Relaxed structures: Fm-3m K2Te(110) on F-43m LiAlGe(110)

3 cells of K2Te(110) on 6 of LiAlGe(110), with [1-12] along [1-1-1]; the film is strained by +3.5% and +3.5% in the plane and −2.5% along its normal. The learned potential PET-MAD placed the film on the substrate, for up to three pairs of terminations. DFT then relaxed up to 6 Å on each side of the interface, with the rest of the substrate held and the rest of the film rigid, and the same atoms of each slab alone.

The interface (66 Al, 66 Ge, 42 K, 66 Li and 21 Te atoms), relaxed in r2SCAN+rVV10:
261
Lattice="8.4164 5.9513 0 -8.4164 11.9025 0 0 0 56" pbc="T T F"
Li -0.001 5.789 7.579
Li 4.207 5.789 7.579
Li -4.209 11.741 7.579
Li -0.001 11.741 7.579
Li 4.207 11.741 7.579
Li -0.001 17.692 7.579
Ge -2.105 7.388 7.8
Ge 2.103 7.388 7.8
Ge 6.311 7.388 7.8
Ge -6.313 13.34 7.8
Ge -2.105 13.34 7.8
Ge 2.103 13.34 7.8
Al -0.001 2.587 8.36
Al -4.209 8.538 8.36
Al 0 8.538 8.36
Al 4.208 8.538 8.36
Al -4.209 14.489 8.36
Al -0.001 14.489 8.36
Al -2.104 6.014 9.945
Al 2.105 6.014 9.945
Al 6.313 6.014 9.945
Al -6.312 11.966 9.945
Al -2.104 11.966 9.945
Al 2.105 11.966 9.945
Li -2.104 3.006 10.045
Li 2.104 3.006 10.045
Ge 0.001 4.513 9.986
Ge 4.209 4.513 9.986
Li -6.312 8.957 10.045
Li -2.104 8.957 10.045
Li 2.104 8.957 10.045
Ge -4.208 10.464 9.986
Ge 0 10.464 9.986
Ge 4.209 10.464 9.986
Li -2.104 14.908 10.045
Ge 0 16.416 9.986
Al 0 2.965 12.102
Li 0.001 5.945 12.112
Li 4.209 5.945 12.112
Ge -2.104 7.429 12.13
Ge 2.104 7.429 12.13
Ge 6.313 7.429 12.13
Al -4.208 8.917 12.102
Al 0 8.917 12.102
Al 4.208 8.917 12.102
Li -4.208 11.897 12.112
Li 0.001 11.897 12.112
Li 4.209 11.896 12.112
Ge -6.312 13.38 12.13
Ge -2.104 13.38 12.13
Ge 2.104 13.38 12.13
Al -4.208 14.868 12.102
Al 0 14.868 12.102
Li 0.001 17.848 12.112
Li -2.104 2.976 14.212
Li 2.104 2.976 14.212
Ge 0 4.463 14.212
Ge 4.208 4.463 14.212
Al -2.104 5.951 14.212
Al 2.104 5.951 14.212
Al 6.312 5.951 14.212
Li -6.312 8.927 14.212
Li -2.104 8.927 14.212
Li 2.104 8.927 14.212
Ge -4.208 10.415 14.212
Ge 0 10.415 14.212
Ge 4.208 10.415 14.212
Al -6.312 11.903 14.212
Al -2.104 11.902 14.212
Al 2.104 11.902 14.212
Li -2.104 14.878 14.212
Ge 0 16.366 14.212
Li 0 0 16.316
Ge 2.104 1.488 16.316
Al 0 2.976 16.316
Al 4.208 2.976 16.316
Li -4.208 5.951 16.316
Li 0 5.951 16.316
Li 4.208 5.951 16.316
Ge -2.104 7.439 16.316
Ge 2.104 7.439 16.316
Ge 6.312 7.439 16.316
Al -4.208 8.927 16.316
Al 0 8.927 16.316
Al 4.208 8.927 16.316
Li -4.208 11.902 16.316
Li 0 11.903 16.316
Ge -2.104 13.39 16.316
Ge 2.104 13.39 16.316
Al 0 14.878 16.316
Li -2.104 2.976 18.421
Li 2.104 2.976 18.421
Ge 0 4.463 18.421
Ge 4.208 4.463 18.421
Al -2.104 5.951 18.421
Al 2.104 5.951 18.421
Al 6.312 5.951 18.421
Li -6.312 8.927 18.421
Li -2.104 8.927 18.421
Li 2.104 8.927 18.421
Ge -4.208 10.415 18.421
Ge 0 10.415 18.421
Ge 4.208 10.415 18.421
Al -6.312 11.903 18.421
Al -2.104 11.902 18.421
Al 2.104 11.902 18.421
Li -2.104 14.878 18.421
Ge 0 16.366 18.421
Li 0 0 20.525
Ge 2.104 1.488 20.525
Al 0 2.976 20.525
Al 4.208 2.976 20.525
Li -4.208 5.951 20.525
Li 0 5.951 20.525
Li 4.208 5.951 20.525
Ge -2.104 7.439 20.525
Ge 2.104 7.439 20.525
Ge 6.312 7.439 20.525
Al -4.208 8.927 20.525
Al 0 8.927 20.525
Al 4.208 8.927 20.525
Li -4.208 11.902 20.525
Li 0 11.903 20.525
Ge -2.104 13.39 20.525
Ge 2.104 13.39 20.525
Al 0 14.878 20.525
Li -2.104 2.976 22.629
Li 2.104 2.976 22.629
Ge 0 4.463 22.629
Ge 4.208 4.463 22.629
Al -2.104 5.951 22.629
Al 2.104 5.951 22.629
Al 6.312 5.951 22.629
Li -6.312 8.927 22.629
Li -2.104 8.927 22.629
Li 2.104 8.927 22.629
Ge -4.208 10.415 22.629
Ge 0 10.415 22.629
Ge 4.208 10.415 22.629
Al -6.312 11.903 22.629
Al -2.104 11.902 22.629
Al 2.104 11.902 22.629
Li -2.104 14.878 22.629
Ge 0 16.366 22.629
Ge 2.128 1.503 24.711
Al 0.003 2.954 24.698
Li -0.007 5.985 24.696
Ge -2.124 7.441 24.725
Ge 2.089 7.433 24.716
Ge 6.321 7.41 24.714
Al 4.187 8.875 24.692
Li -8.393 11.89 24.75
Li 4.192 11.903 24.706
Ge 2.091 13.372 24.716
Al 0.003 14.871 24.75
Li 4.204 5.929 24.754
Al -4.222 8.929 24.765
Al -0.019 8.948 24.772
Li -4.186 11.888 24.761
Li -0.033 11.873 24.787
Ge -2.1 13.387 24.76
Al -4.172 14.892 24.757
Li -2.113 3.023 26.727
Li 2.146 3.056 26.77
Ge 0.004 4.513 26.77
Al -2.174 5.947 26.823
Li -2.041 8.921 26.842
Ge 4.146 10.382 26.765
Al 2.067 11.894 26.841
Al -6.317 12.025 26.844
Li 2.062 14.841 26.772
Ge 4.238 4.532 26.923
Al 2.142 6.001 26.86
Al 6.341 5.985 26.878
Li 1.944 8.909 26.852
Li -2.018 14.924 26.866
Ge 0.06 16.428 26.926
Ge -4.217 10.498 26.957
Ge -0.044 10.459 26.976
Al -2.101 11.975 26.974
Al 0.013 2.664 28.441
Al -4.183 8.481 28.439
Al 4.153 8.504 28.409
Al -4.187 14.514 28.53
Li -0.061 5.967 28.808
Al 0.07 14.701 28.893
Ge -2.165 7.265 29.03
Ge 2.053 7.348 29.029
Ge 6.322 7.463 28.962
Al -0.101 8.768 28.993
Li 4.201 11.667 28.96
Ge 2.13 13.268 28.981
Li -6.083 10.549 29.136
Ge -6.312 13.372 29.089
Ge -2.066 13.426 29.084
Li -0.102 17.71 29.253
Li -0.063 11.766 29.59
Li 4.3 6.095 29.887
K -3.614 11.599 31.259
Te -0.649 9.768 31.421
K 1.515 4.56 31.474
Te 0.909 16.07 31.457
K -4.744 7.651 31.869
K 2.624 9.083 31.852
K -2.343 15.188 31.871
K 7.457 7.199 32.045
Te 4.299 6.088 32.569
K -1.781 6.338 34.407
K -6.278 12.194 34.444
K 0.641 14.14 34.473
Te 0.114 3.327 34.575
Te 3.102 11.42 34.565
Te -2.826 13.111 34.597
K -0.439 10.509 34.653
K 5.075 8.469 34.838
K 3.519 4.016 35.001
K -0.587 1.323 37.385
K 0.834 5.349 37.385
Te 4.331 6.313 37.387
K -4.777 7.333 37.385
Te -1.28 8.297 37.387
K 2.218 9.258 37.385
Te -6.891 10.281 37.387
K -3.393 11.241 37.385
K -1.971 15.268 37.385
Te 0.123 3.338 40.191
K 3.621 4.298 40.189
K -1.99 6.282 40.189
K 5.043 8.325 40.189
K -0.568 10.309 40.189
Te 2.928 11.273 40.191
K -6.179 12.292 40.189
Te -2.682 13.257 40.191
K 0.815 14.217 40.189
K -0.587 1.323 42.993
K 0.834 5.349 42.993
Te 4.331 6.313 42.995
K -4.777 7.333 42.993
Te -1.28 8.297 42.995
K 2.218 9.258 42.993
Te -6.891 10.281 42.995
K -3.393 11.241 42.993
K -1.971 15.268 42.993
K 3.609 4.269 45.727
K -2.002 6.253 45.727
K 5.053 8.358 45.729
K -0.558 10.341 45.729
K -6.169 12.325 45.729
K 0.803 14.188 45.727
Te 0.116 3.339 45.849
Te 2.922 11.274 45.849
Te -2.689 13.258 45.849
Te 4.327 6.316 48.385
Te -1.284 8.299 48.385
Te -6.895 10.283 48.385
K -0.663 1.125 48.46
K 0.9 5.547 48.462
K -4.711 7.53 48.462
K 2.143 9.06 48.46
K -3.468 11.044 48.46
K -1.905 15.465 48.462

The strained slab of Fm-3m K2Te(110) alone (42 K and 21 Te atoms), relaxed in r2SCAN+rVV10:
63
Lattice="8.4164 5.9513 0 -8.4164 11.9025 0 0 0 30.24" pbc="T T F"
K -0.679 1.143 6.85
K 0.884 5.565 6.849
K -4.727 7.548 6.849
K 2.126 9.078 6.85
K -3.485 11.062 6.85
K -1.921 15.483 6.849
Te 4.31 6.333 6.926
Te -1.301 8.316 6.926
Te -6.912 10.3 6.926
Te 0.1 3.357 9.461
Te 2.906 11.293 9.461
Te -2.705 13.276 9.461
K 3.592 4.287 9.582
K -2.019 6.271 9.582
K 5.037 8.376 9.58
K -0.574 10.36 9.58
K -6.185 12.344 9.58
K 0.787 14.206 9.582
K -0.605 1.341 12.315
K 0.817 5.367 12.315
Te 4.314 6.332 12.316
K -4.794 7.351 12.315
Te -1.297 8.315 12.316
K 2.201 9.276 12.315
Te -6.908 10.299 12.316
K -3.41 11.259 12.315
K -1.988 15.286 12.315
Te 0.106 3.356 15.12
K 3.604 4.316 15.119
K -2.007 6.3 15.119
K 5.025 8.343 15.119
K -0.585 10.327 15.119
Te 2.911 11.291 15.12
K -6.196 12.31 15.119
Te -2.7 13.275 15.12
K 0.798 14.235 15.119
K -0.605 1.341 17.923
K 0.817 5.367 17.923
Te 4.314 6.332 17.924
K -4.794 7.351 17.923
Te -1.297 8.315 17.924
K 2.201 9.276 17.923
Te -6.908 10.299 17.924
K -3.41 11.259 17.923
K -1.988 15.286 17.923
K 3.592 4.287 20.657
K -2.019 6.271 20.657
K 5.036 8.376 20.659
K -0.575 10.359 20.659
K -6.186 12.343 20.659
K 0.786 14.206 20.657
Te 0.099 3.357 20.779
Te 2.905 11.292 20.779
Te -2.706 13.276 20.779
Te 4.31 6.334 23.314
Te -1.301 8.317 23.314
Te -6.912 10.301 23.314
K -0.68 1.143 23.389
K 0.883 5.565 23.391
K -4.728 7.548 23.391
K 2.126 9.078 23.389
K -3.485 11.062 23.389
K -1.922 15.483 23.391
